Relaxed point defects in In2SbP (I-42d)

Each is one defect in a periodic cell, named by the atoms that it adds and removes. Nearby atoms may have rearranged, and its site needn't be the most stable one. Unless it was free, the lattice is the bulk crystal's, which may come from another functional.

One P vacancy (In24P11Sb12, charge -3), relaxed in r2SCAN+rVV10:
47
Lattice="3.1039 -9.3118 -6.1615 3.1039 9.3118 -6.1615 9.3118 -3.1039 6.1615" pbc="T T T"
Sb 6.193 0.01 -12.271
Sb 6.327 -2.999 -9.159
Sb 6.121 2.97 -9.07
In 4.645 -4.732 -7.687
In 7.558 -0.719 -7.563
In 4.869 0.686 -7.484
Sb 9.183 -2.944 -6.345
P 6.196 -6.15 -6.176
Sb 3.257 2.934 -6.218
P 6.222 6.159 -6.155
Sb 9.22 3.029 -6.073
Sb 3.18 -3.022 -5.988
In 7.323 1.043 -4.85
In 5.042 -1.024 -4.794
In 7.539 -4.522 -4.677
In 11.046 -1.615 -4.674
In 4.861 -7.67 -4.589
In 13.757 -4.747 -4.596
In 4.847 4.601 -4.578
P 6.266 -9.271 -3.155
P 6.136 -2.988 -3.165
P 6.27 2.971 -3.169
Sb 9.275 -6.13 -3.104
P 12.399 -3.156 -3.134
Sb 9.358 -0.013 -3.106
P 12.423 3.073 -3.052
Sb 3.027 0.003 -3.038
In 4.701 -4.467 -1.594
In 7.795 -1.802 -1.598
In 4.626 1.796 -1.573
In 7.689 4.42 -1.587
In 10.875 -10.645 -1.53
In 7.739 -7.906 -1.547
In 10.913 -4.485 -1.508
In 1.537 -1.771 -1.479
In 10.916 1.664 -1.508
Sb 6.22 -0.009 -0.059
P 9.308 -9.294 -0.008
P 9.33 -3.106 0.012
P 9.302 3.072 -0.032
In 7.97 -4.703 1.518
In 4.468 -1.558 1.504
In 7.91 1.574 1.535
In 10.706 -7.817 1.597
In 10.661 -1.49 1.556
Sb 6.223 -3.115 3.081
P 9.297 0.074 3.097

One P vacancy (In24P11Sb12, charge +1), relaxed in r2SCAN+rVV10:
47
Lattice="3.1039 -9.3118 -6.1615 3.1039 9.3118 -6.1615 9.3118 -3.1039 6.1615" pbc="T T T"
Sb 6.184 -3.119 -9.279
Sb 6.229 3.078 -9.243
In 7.677 -1.288 -7.759
In 4.644 -4.848 -7.684
In 4.849 1.181 -7.652
P 6.223 -6.163 -6.152
Sb 9.273 -3.032 -6.175
Sb 3.164 3.008 -6.216
Sb 9.192 3.045 -6.153
Sb 3.194 -3.031 -6.098
In 13.747 -4.653 -4.658
In 4.867 4.628 -4.665
In 4.899 -7.738 -4.648
In 7.572 -4.62 -4.6
In 11.12 -1.544 -4.617
In 4.996 -1.351 -4.634
In 7.415 1.393 -4.627
P 6.201 -9.284 -3.083
Sb 9.313 -6.199 -3.06
P 6.22 -3.05 -3.095
P 12.457 -3.118 -3.052
Sb 9.301 -0.056 -3.074
Sb 3.099 0.035 -3.068
P 6.166 3.08 -3.099
P 12.398 3.095 -3.096
Sb 9.294 6.214 -3.083
In 10.871 -10.644 -1.556
In 4.645 -4.415 -1.58
In 1.536 -1.774 -1.557
In 10.862 1.743 -1.56
In 7.737 4.438 -1.575
In 7.743 -7.951 -1.516
In 10.886 -4.457 -1.519
In 7.76 -1.791 -1.488
In 4.641 1.783 -1.505
P 9.335 -9.291 -0.01
P 3.091 -3.1 -0.022
P 9.31 -3.145 0.022
Sb 0.013 0.015 -0.016
Sb 6.194 0 0.012
P 9.292 3.093 -0.019
In 7.91 -4.69 1.531
In 4.416 -1.559 1.542
In 10.643 -1.544 1.539
In 7.957 1.559 1.548
In 10.667 -7.745 1.552
P 9.317 0.022 3.076

One P vacancy (In24P11Sb12, charge -1), relaxed in r2SCAN+rVV10:
47
Lattice="3.1039 -9.3118 -6.1615 3.1039 9.3118 -6.1615 9.3118 -3.1039 6.1615" pbc="T T T"
Sb 6.22 -3.164 -9.366
In 7.359 -1.03 -7.866
In 5.029 0.955 -7.84
In 4.654 -4.763 -7.679
Sb 9.148 -2.864 -6.306
Sb 3.283 2.829 -6.28
P 6.197 6.173 -6.173
P 6.231 -6.109 -6.147
Sb 15.502 -3.082 -6.135
Sb 3.341 -2.864 -6.041
Sb 9.074 2.887 -6.049
In 4.898 -7.681 -4.652
In 13.707 -4.717 -4.666
In 11.085 -1.509 -4.709
In 4.87 4.539 -4.691
In 7.602 -4.527 -4.623
In 5.22 -1.128 -4.478
In 7.211 1.116 -4.488
P 12.403 -3.106 -3.166
P 6.176 -9.296 -3.129
Sb 3.1 -6.188 -3.111
Sb 9.304 -6.151 -3.053
P 6.197 3.07 -3.064
P 12.411 3.073 -3.062
Sb 9.291 6.219 -3.078
P 6.222 -3.081 -3.017
Sb 9.357 -0.067 -3.03
Sb 3.074 0.017 -2.999
In 10.889 -10.635 -1.566
In 7.686 -7.929 -1.549
In 4.676 -4.492 -1.524
In 10.931 -4.431 -1.51
In 1.52 -1.761 -1.505
In 7.823 -1.829 -1.468
In 10.933 1.649 -1.512
In 4.619 1.81 -1.497
In 7.687 4.493 -1.54
P 9.359 -9.221 -0.054
P 9.275 3.057 -0.057
Sb 6.203 -0.01 -0.012
P 9.303 -3.203 0.089
In 10.75 -7.656 1.499
In 4.418 -1.56 1.523
In 7.851 -4.782 1.558
In 10.68 -1.558 1.556
In 7.925 1.561 1.555
P 9.34 0.051 3.079

One P vacancy (In24P11Sb12, charge -2, atomic moments summing to 0.5 μB), relaxed in r2SCAN+rVV10:
47
Lattice="3.1039 -9.3118 -6.1615 3.1039 9.3118 -6.1615 9.3118 -3.1039 6.1615" pbc="T T T"
Sb 6.193 0.016 -12.288
Sb 6.262 -3.109 -9.283
Sb 6.16 3.062 -9.183
In 7.433 -0.937 -7.758
In 4.637 -4.75 -7.681
In 4.998 0.846 -7.679
Sb 9.163 -2.901 -6.304
P 6.208 -6.126 -6.162
Sb 3.284 2.866 -6.245
P 6.214 6.163 -6.162
Sb 9.155 2.957 -6.053
Sb 3.255 -2.937 -6.017
In 11.07 -1.552 -4.677
In 5.158 -1.084 -4.655
In 7.25 1.11 -4.667
In 4.874 -7.672 -4.623
In 13.729 -4.725 -4.634
In 7.561 -4.526 -4.64
In 4.874 4.561 -4.638
P 6.211 -9.283 -3.14
Sb 9.287 -6.139 -3.075
P 12.411 -3.126 -3.138
P 6.172 -3.033 -3.085
Sb 9.346 -0.033 -3.067
P 6.235 3.028 -3.096
P 12.416 3.076 -3.052
Sb 9.308 6.206 -3.078
Sb 3.064 0.001 -3.024
In 10.883 -10.642 -1.552
In 7.693 4.464 -1.554
In 7.709 -7.922 -1.547
In 4.697 -4.484 -1.55
In 10.918 -4.45 -1.507
In 1.536 -1.766 -1.493
In 7.802 -1.81 -1.532
In 10.929 1.648 -1.513
In 4.614 1.803 -1.531
P 9.331 -9.263 -0.033
Sb 6.203 -0.006 -0.03
P 9.291 3.063 -0.041
P 9.315 -3.144 0.05
In 10.717 -7.724 1.535
In 7.913 -4.74 1.536
In 4.44 -1.561 1.519
In 7.914 1.57 1.546
In 10.678 -1.531 1.561
P 9.318 0.06 3.083

One P vacancy (In24P11Sb12, charge -4, atomic moments summing to 0.5 μB), relaxed in r2SCAN+rVV10:
47
Lattice="3.1039 -9.3118 -6.1615 3.1039 9.3118 -6.1615 9.3118 -3.1039 6.1615" pbc="T T T"
Sb 6.215 -0.007 -12.284
Sb 6.294 -2.997 -9.13
Sb 6.122 3.003 -9.087
In 4.62 -4.749 -7.674
In 7.484 -0.783 -7.45
In 4.894 0.815 -7.407
Sb 9.193 -2.993 -6.322
P 6.176 -6.179 -6.167
P 12.398 -0.018 -6.166
Sb 3.213 3.032 -6.233
P 6.241 6.166 -6.153
Sb 3.147 -3.029 -5.999
Sb 9.265 3.006 -6.031
In 5.207 -1.161 -4.913
In 7.177 1.152 -4.928
In 7.548 -4.571 -4.661
In 4.855 -7.699 -4.557
In 13.753 -4.712 -4.57
In 11.004 -1.618 -4.649
In 4.828 4.647 -4.567
Sb 9.279 0.054 -3.176
P 6.223 -9.321 -3.107
Sb 9.291 -6.164 -3.087
P 6.152 -3.06 -3.125
P 12.427 -3.092 -3.109
Sb 3.124 -0.055 -3.137
P 6.243 3.026 -3.137
P 12.426 3.089 -3.055
In 7.811 -1.789 -1.631
In 4.602 1.786 -1.594
In 7.69 4.435 -1.555
In 10.871 -10.67 -1.531
In 7.726 -7.941 -1.542
In 4.734 -4.515 -1.543
In 10.931 -4.463 -1.534
In 1.587 -1.757 -1.52
In 10.861 1.694 -1.54
Sb 6.225 -0.006 -0.078
P 9.36 -3.071 -0.012
P 9.302 3.096 -0.008
In 8.013 -4.683 1.486
In 4.472 -1.535 1.513
In 7.924 1.558 1.53
In 10.682 -7.813 1.573
In 10.712 -1.492 1.555
Sb 6.228 -3.13 3.063
P 9.303 0.041 3.093

One Sb vacancy (In24P12Sb11, charge +3), relaxed in r2SCAN+rVV10:
47
Lattice="3.1039 -9.3118 -6.1615 3.1039 9.3118 -6.1615 9.3118 -3.1039 6.1615" pbc="T T T"
Sb 6.283 -3.086 -9.256
P 9.335 -0.029 -9.239
Sb 6.143 3.083 -9.238
In 4.643 -4.806 -7.692
In 7.74 -1.288 -7.668
In 4.65 1.296 -7.66
P 6.232 -6.167 -6.21
Sb 9.295 -3.083 -6.188
P 6.198 0.006 -6.124
P 12.393 -0.001 -6.137
Sb 9.313 3.097 -6.125
P 6.239 6.163 -6.117
In 7.56 -4.606 -4.622
In 11.028 -1.569 -4.632
In 4.853 -1.542 -4.593
In 7.556 1.541 -4.593
In 4.862 4.589 -4.635
In 5.14 -7.474 -4.372
In 13.496 -4.942 -4.377
Sb 9.308 -6.199 -3.104
P 6.187 -3.103 -3.083
P 12.409 -3.082 -3.097
Sb 9.32 -0.008 -3.083
Sb 3.077 0.075 -3.066
P 6.212 3.094 -3.081
P 12.408 3.084 -3.089
Sb 9.327 6.135 -3.084
In 10.59 -10.388 -1.817
In 1.844 -2.031 -1.785
In 10.845 -4.442 -1.552
In 7.76 -1.774 -1.573
In 7.755 -7.93 -1.528
In 4.694 -4.487 -1.545
In 10.89 1.712 -1.545
In 4.7 1.764 -1.519
In 7.705 4.451 -1.524
P 9.306 3.082 -0.069
Sb 12.416 -6.166 -0.004
P 9.308 -3.098 -0.035
Sb 6.223 -0.019 -0.027
Sb 12.412 -0.028 -0.001
In 10.672 -7.739 1.487
In 8.019 -4.649 1.502
In 10.609 -1.554 1.503
In 4.494 -1.543 1.524
In 7.943 1.552 1.508
P 9.34 0.03 3.067

One Sb vacancy (In24P12Sb11, charge -3), relaxed in r2SCAN+rVV10:
47
Lattice="3.1039 -9.3118 -6.1615 3.1039 9.3118 -6.1615 9.3118 -3.1039 6.1615" pbc="T T T"
Sb 6.104 -2.944 -9.461
In 4.689 -4.792 -7.836
In 7.729 -1.346 -7.797
In 4.643 1.341 -7.799
P 6.206 -6.152 -6.254
Sb 9.323 -3.091 -6.232
P 6.159 -0.026 -6.18
Sb 3.106 3.072 -6.168
P 6.243 6.187 -6.102
In 4.555 -8.025 -5.307
In 14.055 -4.325 -5.335
In 7.552 -4.653 -4.672
In 7.549 1.529 -4.674
In 4.784 -1.531 -4.568
In 11.091 -1.539 -4.631
In 4.85 4.669 -4.591
P 12.541 -3.171 -3.276
P 6.072 -9.24 -3.234
Sb 3.185 -6.321 -3.228
Sb 9.318 -6.207 -3.1
P 6.202 -3.113 -3.086
Sb 9.285 -0.031 -3.082
P 6.213 3.07 -3.106
Sb 2.973 -0.101 -2.9
In 7.695 -8 -1.603
In 4.602 -4.492 -1.574
In 10.944 -4.414 -1.625
In 4.635 1.747 -1.574
In 10.868 1.764 -1.577
In 7.805 4.411 -1.586
In 7.732 -1.774 -1.488
In 11.182 -10.876 -0.853
In 1.243 -1.476 -0.832
P 9.298 -9.239 0.031
Sb 6.242 -6.175 0.026
Sb 12.41 -6.218 -0.02
P 9.351 -3.125 -0.008
P 9.316 3.059 -0.004
Sb 6.173 -0.011 0.055
In 10.627 -7.713 1.649
In 8.016 -4.643 1.64
In 10.672 -1.574 1.615
In 8.019 1.484 1.6
In 4.471 -1.62 1.685
P 9.268 -0.125 3.218
P 9.417 -6.077 3.269
Sb 6.384 -3.017 3.286

One Sb vacancy (In24P12Sb11, charge +1), relaxed in r2SCAN+rVV10:
47
Lattice="3.1039 -9.3118 -6.1615 3.1039 9.3118 -6.1615 9.3118 -3.1039 6.1615" pbc="T T T"
Sb 6.28 -3.099 -9.232
In 4.665 -4.853 -7.68
In 7.795 -1.295 -7.685
In 4.718 1.367 -7.714
P 6.137 -6.313 -6.195
Sb 3.137 3.105 -6.182
Sb 9.246 -3.13 -6.131
P 6.218 0.009 -6.144
P 12.393 0.096 -6.078
In 4.689 -8.261 -5.124
In 4.905 4.649 -4.662
In 7.471 -4.76 -4.625
In 4.872 -1.564 -4.619
In 11.029 -1.555 -4.641
In 7.592 1.551 -4.616
In 13.531 -4.913 -4.38
Sb 3.186 -6.405 -3.293
P 6.167 -9.338 -3.17
Sb 9.328 -6.219 -3.106
P 6.213 -3.125 -3.103
P 12.417 -3.066 -3.084
Sb 3.116 0.018 -3.074
Sb 9.345 0.022 -3.053
P 6.257 3.135 -3.105
Sb 9.394 6.168 -3.014
In 10.658 -10.372 -1.685
In 7.694 -7.943 -1.6
In 4.62 -4.516 -1.65
In 4.664 1.823 -1.609
In 10.961 1.801 -1.571
In 10.85 -4.439 -1.544
In 7.749 -1.761 -1.548
In 7.726 4.481 -1.502
In 1.567 -1.338 -1.126
Sb 6.225 -6.163 0.018
Sb 12.411 -6.189 -0.004
P 3.127 -3.099 -0.018
P 9.312 -3.095 -0.013
Sb 6.167 -0.001 -0.046
P 9.318 3.079 -0.05
In 10.69 -1.571 1.515
In 7.941 1.513 1.492
In 8.075 -4.682 1.585
In 4.505 -1.606 1.576
In 10.714 -7.676 1.685
P 9.353 0.009 3.063
P 9.471 -6.011 3.294

One Sb vacancy (In24P12Sb11, charge -1), relaxed in r2SCAN+rVV10:
47
Lattice="3.1039 -9.3118 -6.1615 3.1039 9.3118 -6.1615 9.3118 -3.1039 6.1615" pbc="T T T"
Sb 6.077 -2.879 -9.501
In 4.643 -4.787 -7.853
In 7.724 -1.375 -7.773
In 4.642 1.343 -7.759
P 6.168 -6.178 -6.276
Sb 9.298 -3.11 -6.194
P 6.193 -0.009 -6.189
P 12.419 0.05 -6.038
In 4.831 -8.211 -5.179
In 13.803 -4.158 -5.145
In 7.54 -4.708 -4.666
In 7.537 1.552 -4.65
In 4.872 -1.586 -4.644
In 10.989 -1.5 -4.564
In 4.813 4.717 -4.615
Sb 3.204 -6.433 -3.295
P 12.407 -3.099 -3.152
P 6.177 -9.322 -3.141
Sb 9.313 -6.231 -3.079
P 6.221 -3.134 -3.102
Sb 3.138 0.013 -3.097
P 6.197 3.135 -3.129
Sb 9.265 0.056 -3.016
Sb 9.363 6.164 -3.011
In 7.759 -8.018 -1.555
In 4.643 -4.565 -1.648
In 10.876 -4.432 -1.57
In 4.668 1.809 -1.59
In 7.717 -1.762 -1.501
In 10.895 1.834 -1.517
In 7.76 4.377 -1.528
In 10.835 -11.013 -1.071
In 1.643 -1.322 -1.103
Sb 6.255 -6.209 0.03
Sb 12.399 -6.214 -0.017
P 3.141 -3.138 -0.01
P 9.316 -3.106 -0.001
Sb 6.175 0.018 0.029
Sb 12.413 -0.005 -0.006
P 9.32 3.095 0.063
In 8.054 -4.676 1.617
In 4.482 -1.618 1.604
In 10.634 -1.546 1.58
In 7.999 1.455 1.648
In 10.698 -7.697 1.706
P 9.464 -6.008 3.333
P 9.231 -0.206 3.29

One Sb vacancy (In24P12Sb11, charge -2, atomic moments summing to 0.5 μB), relaxed in r2SCAN+rVV10:
47
Lattice="3.1039 -9.3118 -6.1615 3.1039 9.3118 -6.1615 9.3118 -3.1039 6.1615" pbc="T T T"
Sb 6.106 -2.916 -9.477
In 4.667 -4.784 -7.847
In 7.733 -1.343 -7.787
In 4.637 1.34 -7.78
P 6.197 -6.149 -6.272
Sb 9.314 -3.094 -6.222
P 6.17 -0.015 -6.182
P 12.42 0.052 -6.086
P 6.246 6.186 -6.125
In 4.652 -8.083 -5.263
In 13.943 -4.269 -5.239
In 7.549 -4.669 -4.677
In 7.545 1.541 -4.666
In 4.819 -1.553 -4.599
In 11.047 -1.526 -4.6
In 4.838 4.687 -4.606
Sb 3.188 -6.367 -3.251
P 6.112 -9.258 -3.203
P 12.481 -3.147 -3.222
Sb 9.319 -6.213 -3.097
P 6.211 -3.121 -3.094
Sb 9.276 0.005 -3.055
P 6.209 3.099 -3.116
Sb 3.039 -0.06 -2.974
In 7.734 -8.01 -1.594
In 4.621 -4.519 -1.612
In 10.914 -4.424 -1.594
In 4.649 1.776 -1.585
In 7.79 4.402 -1.563
In 7.73 -1.771 -1.494
In 10.869 1.79 -1.546
In 1.392 -1.413 -0.96
In 11.065 -10.972 -0.927
Sb 6.252 -6.193 0.023
Sb 12.406 -6.217 -0.016
P 9.338 -3.118 -0.002
Sb 6.173 -0.001 0.037
Sb 12.415 -0.02 -0.006
P 9.307 3.065 0.029
In 8.026 -4.655 1.629
In 10.661 -1.564 1.603
In 8.002 1.461 1.622
In 10.658 -7.707 1.672
In 4.476 -1.608 1.652
Sb 6.337 -3.061 3.235
P 9.424 -6.057 3.295
P 9.256 -0.164 3.254

One Sb vacancy (In24P12Sb11, charge -4, atomic moments summing to 0.5 μB), relaxed in r2SCAN+rVV10:
47
Lattice="3.1039 -9.3118 -6.1615 3.1039 9.3118 -6.1615 9.3118 -3.1039 6.1615" pbc="T T T"
Sb 6.108 -2.956 -9.454
In 4.699 -4.803 -7.832
In 7.742 -1.361 -7.795
In 4.651 1.356 -7.811
P 6.173 -6.194 -6.235
Sb 9.307 -3.109 -6.203
P 6.167 -0.023 -6.191
Sb 3.113 3.079 -6.178
P 6.238 6.212 -6.121
In 4.521 -8.126 -5.276
In 14.092 -4.231 -5.278
In 7.53 -4.69 -4.66
In 7.551 1.535 -4.678
In 11.094 -1.553 -4.621
In 4.785 -1.524 -4.578
In 4.857 4.685 -4.606
P 6.099 -9.241 -3.192
Sb 3.208 -6.328 -3.249
P 12.499 -3.176 -3.215
Sb 9.317 -6.218 -3.084
P 6.193 -3.116 -3.085
Sb 9.284 -0.024 -3.078
P 6.215 3.082 -3.11
Sb 2.974 -0.1 -2.914
In 7.738 -8.054 -1.575
In 4.589 -4.499 -1.568
In 10.91 -4.403 -1.581
In 4.625 1.754 -1.58
In 10.867 1.783 -1.575
In 7.812 4.435 -1.589
In 7.716 -1.765 -1.486
In 11.281 -10.895 -0.904
In 1.191 -1.468 -0.875
P 9.335 -9.3 0.027
Sb 6.249 -6.197 0
Sb 12.405 -6.229 -0.012
P 9.311 -3.117 0.02
P 9.348 3.123 -0.01
Sb 6.17 0.011 0.057
In 10.618 -7.744 1.642
In 7.971 -4.656 1.644
In 10.672 -1.558 1.609
In 8.044 1.539 1.553
In 4.468 -1.616 1.688
P 9.406 -6.099 3.223
P 9.266 -0.071 3.161
Sb 6.387 -2.994 3.286

One In vacancy (In23P12Sb12, charge -3), loosely relaxed in r2SCAN+rVV10:
47
Lattice="3.1039 -9.3118 -6.1615 3.1039 9.3118 -6.1615 9.3118 -3.1039 6.1615" pbc="T T T"
Sb 6.177 -3.085 -9.236
In 7.84 -1.32 -7.754
In 4.76 1.432 -7.835
In 4.713 -4.903 -7.666
P 6.215 0.002 -6.204
Sb 3.138 3.084 -6.19
P 6.046 -6.363 -6.078
Sb 9.271 -3.14 -6.139
Sb 3.382 -9.039 -5.781
In 7.44 -4.755 -4.684
In 13.845 -4.564 -4.726
In 4.852 -1.539 -4.655
In 7.551 1.563 -4.655
In 11.077 -1.569 -4.639
In 4.852 4.692 -4.614
Sb 3.335 -6.433 -3.416
P 6.053 -9.19 -3.208
Sb 9.271 -6.221 -3.074
P 6.177 -3.124 -3.104
P 12.432 -3.111 -3.094
Sb 9.297 -0.01 -3.086
P 6.205 3.106 -3.089
Sb 3.103 -0.023 -3.048
In 4.515 -4.53 -1.661
In 7.7 -8.096 -1.594
In 10.866 -4.455 -1.56
In 7.711 -1.773 -1.54
In 4.588 1.843 -1.503
In 10.865 1.758 -1.537
In 7.763 4.463 -1.546
In 10.987 -10.74 -1.391
In 1.443 -1.648 -1.364
Sb 6.205 -6.204 -0.065
P 9.33 -9.305 0.012
Sb 12.388 -6.228 -0.004
P 3.12 -3.104 -0.004
P 9.303 -3.106 -0.009
Sb 6.181 0.013 -0.001
P 9.321 3.113 0.005
In 7.938 -4.673 1.537
In 10.675 -1.562 1.551
In 4.388 -1.499 1.622
In 7.962 1.551 1.558
In 10.704 -7.815 1.671
P 9.316 -6.164 3.126
Sb 6.245 -3.066 3.118
P 9.315 -0.011 3.091

One In vacancy (In23P12Sb12, charge -2, atomic moments summing to 0.5 μB), loosely relaxed in r2SCAN+rVV10:
47
Lattice="3.1039 -9.3118 -6.1615 3.1039 9.3118 -6.1615 9.3118 -3.1039 6.1615" pbc="T T T"
Sb 6.178 -3.082 -9.238
In 7.838 -1.323 -7.753
In 4.738 1.376 -7.814
In 4.723 -4.907 -7.67
P 6.208 -0.015 -6.185
P 12.421 -0.003 -6.157
Sb 3.153 3.097 -6.204
Sb 9.27 -3.14 -6.143
P 5.999 -6.384 -6.044
Sb 3.398 -8.972 -5.755
In 7.44 -4.764 -4.704
In 13.857 -4.554 -4.732
In 4.844 -1.553 -4.646
In 11.069 -1.575 -4.64
In 7.535 1.554 -4.638
In 4.855 4.686 -4.605
Sb 3.28 -6.458 -3.395
P 6.057 -9.183 -3.188
Sb 9.268 -6.215 -3.083
P 6.193 -3.124 -3.111
P 12.421 -3.124 -3.1
Sb 9.294 -0.012 -3.086
P 6.193 3.103 -3.072
Sb 3.099 -0.005 -3.046
In 4.578 -4.54 -1.661
In 7.708 -8.076 -1.597
In 10.85 -4.454 -1.569
In 7.711 -1.768 -1.539
In 4.57 1.849 -1.485
In 10.859 1.754 -1.543
In 7.763 4.461 -1.547
In 10.989 -10.73 -1.407
In 1.474 -1.636 -1.373
Sb 6.206 -6.22 -0.035
Sb 12.395 -6.216 -0.023
P 3.12 -3.12 -0.009
P 9.301 -3.104 -0.008
Sb 6.183 0.029 0.001
P 9.329 3.12 0.006
In 7.952 -4.672 1.537
In 10.682 -1.558 1.535
In 10.697 -7.798 1.599
In 4.394 -1.492 1.603
In 7.97 1.558 1.56
P 9.337 -6.172 3.137
Sb 6.245 -3.071 3.117
P 9.327 -0.007 3.085

One interstitial P atom (In24P13Sb12, charge +1), loosely relaxed in r2SCAN+rVV10:
49
Lattice="3.1039 -9.3118 -6.1615 3.1039 9.3118 -6.1615 9.3118 -3.1039 6.1615" pbc="T T T"
Sb 6.19 -3.128 -9.219
P 9.294 -0.008 -9.236
In 4.652 -4.92 -7.686
In 7.759 -1.339 -7.693
In 4.699 1.437 -7.725
Sb 9.339 -3.182 -6.226
Sb 3.151 -3.08 -6.218
P 6.147 -0.007 -6.179
P 12.392 -0.005 -6.186
Sb 9.273 3.087 -6.179
P 6.22 -6.216 -6.15
Sb 15.467 -3.094 -6.092
P 6.225 6.139 -6.13
Sb 3.043 3.053 -5.985
In 11.017 -1.543 -4.687
In 7.499 1.549 -4.657
In 4.875 -7.764 -4.621
In 7.554 -4.64 -4.626
In 4.813 -1.525 -4.575
In 5.024 4.594 -4.492
In 13.676 -4.438 -4.395
Sb 9.175 -0.111 -3.166
Sb 3.118 -6.162 -3.131
Sb 9.284 -6.192 -3.061
P 6.212 -3.087 -3.095
Sb 9.326 6.174 -3.093
P 12.283 -2.94 -2.958
P 6.28 3.018 -2.972
Sb 3.033 -0.12 -2.927
In 10.882 1.638 -1.942
In 4.67 -4.435 -1.568
In 10.83 -10.691 -1.52
In 7.733 -7.971 -1.543
In 10.821 -4.451 -1.505
In 7.699 -1.786 -1.464
In 4.63 1.706 -1.51
In 7.919 4.364 -1.5
In 1.379 -1.922 -1.364
P 9.297 -3.107 0.018
Sb 6.186 -0.01 0.068
P 9.443 2.97 0.206
P 11.569 2.39 0.525
In 10.705 -7.76 1.419
In 7.942 -4.67 1.487
In 4.418 -1.582 1.572
In 10.609 -1.679 1.682
In 7.934 1.499 1.658
P 9.369 -6.209 2.939
P 9.296 -0.054 3.14

One interstitial P atom (In24P13Sb12, charge +3), relaxed in r2SCAN+rVV10:
49
Lattice="3.1039 -9.3118 -6.1615 3.1039 9.3118 -6.1615 9.3118 -3.1039 6.1615" pbc="T T T"
Sb 6.202 -3.127 -9.224
P 9.301 -0.023 -9.242
In 4.773 1.266 -7.779
In 7.844 -1.31 -7.619
In 4.652 -4.861 -7.528
Sb 3.128 3.132 -6.155
Sb 9.283 3.09 -6.154
P 6.216 6.189 -6.163
P 6.226 -6.243 -6.115
Sb 9.324 -3.164 -6.111
P 6.199 -0.032 -6.137
In 4.86 -7.76 -4.578
In 7.495 -4.654 -4.583
In 13.81 -4.479 -4.616
In 4.849 -1.558 -4.591
In 11.077 -1.518 -4.646
In 7.538 1.554 -4.616
In 4.957 4.66 -4.587
Sb 3.104 -6.173 -3.08
P 6.19 -3.094 -3.076
P 12.396 -3.054 -3.07
Sb 3.121 -0.001 -3.052
Sb 9.283 -0.027 -3.112
Sb 9.22 -6.169 -2.998
P 6.241 3.093 -3.046
In 10.902 1.739 -1.714
In 10.897 -4.463 -1.562
In 7.773 -1.793 -1.559
In 7.792 4.503 -1.575
In 10.858 -10.634 -1.546
In 7.703 -7.995 -1.505
In 4.676 -4.444 -1.529
In 1.58 -1.796 -1.54
In 4.646 1.793 -1.541
P 9.305 -3.156 -0.062
Sb 6.13 -0.082 -0.084
Sb 0.072 0.045 -0.068
P 9.317 -9.297 -0.024
Sb 12.383 -6.185 0.046
P 9.46 2.955 0.177
In 10.635 -7.776 1.537
In 7.982 -4.689 1.483
In 10.673 -1.714 1.49
In 7.638 1.557 1.525
P 10.735 1.553 1.515
In 4.411 -1.576 1.55
P 9.446 0.145 2.889
P 9.348 -6.174 3.04
Sb 6.279 -3.089 3.024

One interstitial P atom (In24P13Sb12, charge -1), loosely relaxed in r2SCAN+rVV10:
49
Lattice="3.1039 -9.3118 -6.1615 3.1039 9.3118 -6.1615 9.3118 -3.1039 6.1615" pbc="T T T"
Sb 6.172 -3.223 -9.438
In 7.7 -1.27 -8.213
In 4.449 1.288 -7.986
In 4.629 -4.794 -7.71
P 6.642 0.648 -7.004
Sb 9.09 -2.869 -6.251
P 6.168 -6.127 -6.171
P 6.235 6.159 -6.174
Sb 15.479 -3.099 -6.13
Sb 3.203 2.978 -6.116
Sb 9.184 2.863 -5.99
P 6.818 -0.592 -5.228
In 10.983 -1.447 -4.77
In 4.868 -7.716 -4.66
In 4.977 4.542 -4.656
In 13.688 -4.679 -4.646
In 7.494 -4.54 -4.635
In 4.729 -1.574 -4.343
In 7.657 1.426 -4.01
P 6.371 -9.3 -3.335
P 12.198 -3.145 -3.283
Sb 3.025 -6.181 -3.201
Sb 9.22 -6.173 -3.118
P 12.442 3.086 -3.063
Sb 9.32 6.177 -3.077
Sb 2.97 0.072 -2.964
P 6.112 -3.24 -2.921
P 6.229 3.19 -2.918
Sb 9.602 -0.094 -2.772
In 10.864 -10.657 -1.579
In 7.681 -7.972 -1.572
In 10.765 -4.41 -1.581
In 7.77 -1.85 -1.558
In 1.514 -1.786 -1.464
In 4.604 1.829 -1.511
In 4.614 -4.678 -1.442
In 11.044 1.789 -1.352
In 7.691 4.615 -1.368
P 9.328 -9.257 -0.084
Sb 6.266 0.029 -0.125
Sb 12.433 -6.059 -0.049
P 9.284 3.101 -0.037
P 9.251 -3.166 0.065
In 10.679 -7.667 1.438
In 4.601 -1.595 1.4
In 7.892 -4.78 1.543
In 10.582 -1.542 1.542
In 7.921 1.588 1.531
P 9.284 0.053 3.07

One interstitial P atom (In24P13Sb12, charge -3), loosely relaxed in r2SCAN+rVV10:
49
Lattice="3.1039 -9.3118 -6.1615 3.1039 9.3118 -6.1615 9.3118 -3.1039 6.1615" pbc="T T T"
Sb 6.183 -0.199 -12.118
Sb 6.248 2.996 -9.183
Sb 6.413 -2.952 -9.102
In 4.747 -4.847 -7.815
In 4.881 1 -7.64
In 7.963 -1.304 -7.547
P 6.235 -6.24 -6.176
P 6.186 6.191 -6.176
Sb 3.134 -3.176 -6.12
P 12.471 -0.053 -6.051
Sb 9.361 3.06 -6.103
Sb 9.373 -3.01 -5.973
P 6.389 -0.111 -5.992
In 4.487 4.615 -4.887
In 13.477 -4.986 -4.757
In 4.909 -7.795 -4.617
In 7.607 -4.732 -4.596
In 4.882 -1.615 -4.555
In 7.59 1.557 -4.483
In 11.202 -1.564 -4.405
P 5.968 3.157 -3.331
Sb 9.437 -6.271 -3.088
P 12.526 -3.286 -3.057
Sb 3.096 0.036 -3.135
P 6.306 -9.281 -3.038
P 6.23 -3.196 -3.034
P 12.367 3.093 -2.987
Sb 9.364 0.027 -2.937
In 7.276 4.812 -1.949
In 4.694 1.782 -1.597
In 7.887 -7.981 -1.488
In 4.658 -4.51 -1.483
In 10.878 -4.464 -1.468
In 7.749 -1.793 -1.503
In 1.569 -1.71 -1.542
In 10.566 2.077 -1.366
In 10.975 -10.773 -1.345
Sb 12.463 -0.241 -0.521
P 8.66 3.501 -0.416
P 9.32 -3.104 0.048
Sb 6.254 0.069 -0.025
P 10.826 1.77 1.17
In 10.738 -1.366 1.427
In 8.21 1.612 1.403
In 4.461 -1.492 1.463
In 7.973 -4.638 1.605
In 10.666 -7.785 1.675
Sb 6.214 -2.977 3.054
P 9.278 -0.112 3.198
